Relaxed surfaces of SeSc5Sb4 (R-3m)

Miller indices refer to the conventional cell with roughly a = 4.1 Å, c = 49.6 Å. A slab's termination, or an adsorbate's site, needn't be the most stable one. Unless it was free, the lattice is the bulk crystal's, which may come from another functional.

A (1 0 -1 10) slab (16 Sb, 20 Sc and 4 Se atoms), relaxed in r2SCAN+rVV10:
40
Lattice="4.083 0 0 0 20.4496 0 0 0 23.7193" pbc="T T F"
Sb 2.042 2.004 7.232
Sb 2.042 6.193 7.289
Sb 2.042 10.385 7.357
Sb 2.042 18.275 7.373
Sc 0 4.099 7.568
Sc 0 8.258 7.639
Sc 0 20.391 7.591
Se 2.042 14.378 7.657
Sc 0 12.392 7.805
Sc 0 16.324 7.908
Sc 2.042 2.001 10.221
Sc 2.042 6.149 10.294
Sb 0 4.068 10.407
Sc 2.042 10.291 10.379
Sc 2.042 14.451 10.445
Sc 2.042 18.31 10.398
Sb 0 20.37 10.402
Sb 0 8.224 10.476
Se 0 16.386 10.544
Sb 0 12.378 10.583
Sb 2.042 1.957 13.136
Sb 2.042 6.112 13.243
Se 2.042 18.399 13.175
Sc 0 4.044 13.34
Sb 2.042 10.267 13.312
Sb 2.042 14.415 13.317
Sc 0 16.475 13.321
Sc 0 20.334 13.275
Sc 0 8.186 13.425
Sc 0 12.334 13.498
Sc 2.042 18.461 15.811
Sc 2.042 1.943 15.915
Sc 2.042 6.077 16.081
Sc 2.042 14.394 16.129
Se 0 20.407 16.062
Sc 2.042 10.236 16.151
Sb 0 16.51 16.346
Sb 0 3.95 16.362
Sb 0 8.142 16.43
Sb 0 12.331 16.487

A (10-17) slab (32 Sb, 40 Sc and 8 Se atoms), relaxed in r2SCAN+rVV10:
80
Lattice="8.1661 0 0 -2.0415 18.6368 0 0 0 27.5825" pbc="T T F"
Se 0 0.35 7.615
Sb 4.083 3.864 7.931
Sb 0 4.181 8.079
Sc 1.815 2.123 8.201
Sc 6.35 2.122 8.202
Sc 2.119 6.061 8.548
Sc 6.046 6.062 8.548
Sb 0.001 8.066 8.498
Sb 4.082 8.119 8.529
Sc 2.02 10.086 9.144
Sc 6.146 10.081 9.145
Sb 4.087 12.149 9.139
Sb -0.005 12.168 9.131
Sc 2.047 14.116 9.781
Sc 6.118 14.137 9.756
Sb 0.036 16.235 9.767
Sb 4.047 16.239 9.765
Sc 6.126 18.164 10.214
Sc 2.039 18.167 10.499
Se 2.046 1.557 10.748
Se 6.119 1.557 10.748
Sc 4.083 3.495 10.996
Sc 0 3.504 11.09
Sb 2.05 5.526 11.306
Sb 6.116 5.526 11.305
Sc 0 7.605 11.465
Sc 4.083 7.594 11.54
Sb 2.041 9.611 11.943
Sb 6.124 9.611 11.945
Sc 0 11.683 12.11
Sc 4.082 11.681 12.115
Sb 2.042 13.703 12.583
Sb 6.123 13.707 12.561
Sc -0.007 15.77 12.748
Sc 4.089 15.77 12.747
Sb 6.124 17.816 13.129
Sb 2.041 17.801 13.254
Sc 2.027 1.229 13.462
Sc 6.137 1.229 13.463
Se 0 3.131 13.827
Se 4.083 3.13 13.755
Sc 2.056 5.033 14.12
Sc 6.112 5.032 14.12
Sb 0.001 7.098 14.328
Sb 4.083 7.082 14.454
Sc 2.048 9.129 14.835
Sc 6.119 9.128 14.835
Sb 0 11.196 15
Sb 4.084 11.192 15.021
Sc 2.041 13.216 15.473
Sc 6.126 13.217 15.467
Sb 0 15.288 15.639
Sb 4.083 15.288 15.638
Sc 6.125 17.304 16.042
Sc 2.042 17.294 16.117
Sb 2.033 0.736 16.277
Sb 6.133 0.736 16.277
Sc 4.083 2.758 16.492
Sc 0 2.766 16.586
Se 2.037 4.705 16.835
Se 6.13 4.705 16.834
Sc 0.002 6.732 17.083
Sc 4.082 6.735 17.368
Sb 2.006 8.664 17.815
Sb 6.161 8.659 17.817
Sc -0.005 10.782 17.802
Sc 4.089 10.762 17.826
Sb 6.12 12.75 18.444
Sc 0.022 14.812 18.439
Sc 4.062 14.818 18.437
Sb 2.046 12.731 18.451
Sc 1.964 0.201 19.034
Sc 6.203 0.2 19.035
Sb 2.041 16.832 19.084
Sb 6.126 16.78 19.053
Sc 2.268 4.139 19.382
Sc 5.899 4.14 19.381
Sb 4.084 2.081 19.503
Sb 0 2.398 19.651
Se 4.083 5.912 19.967
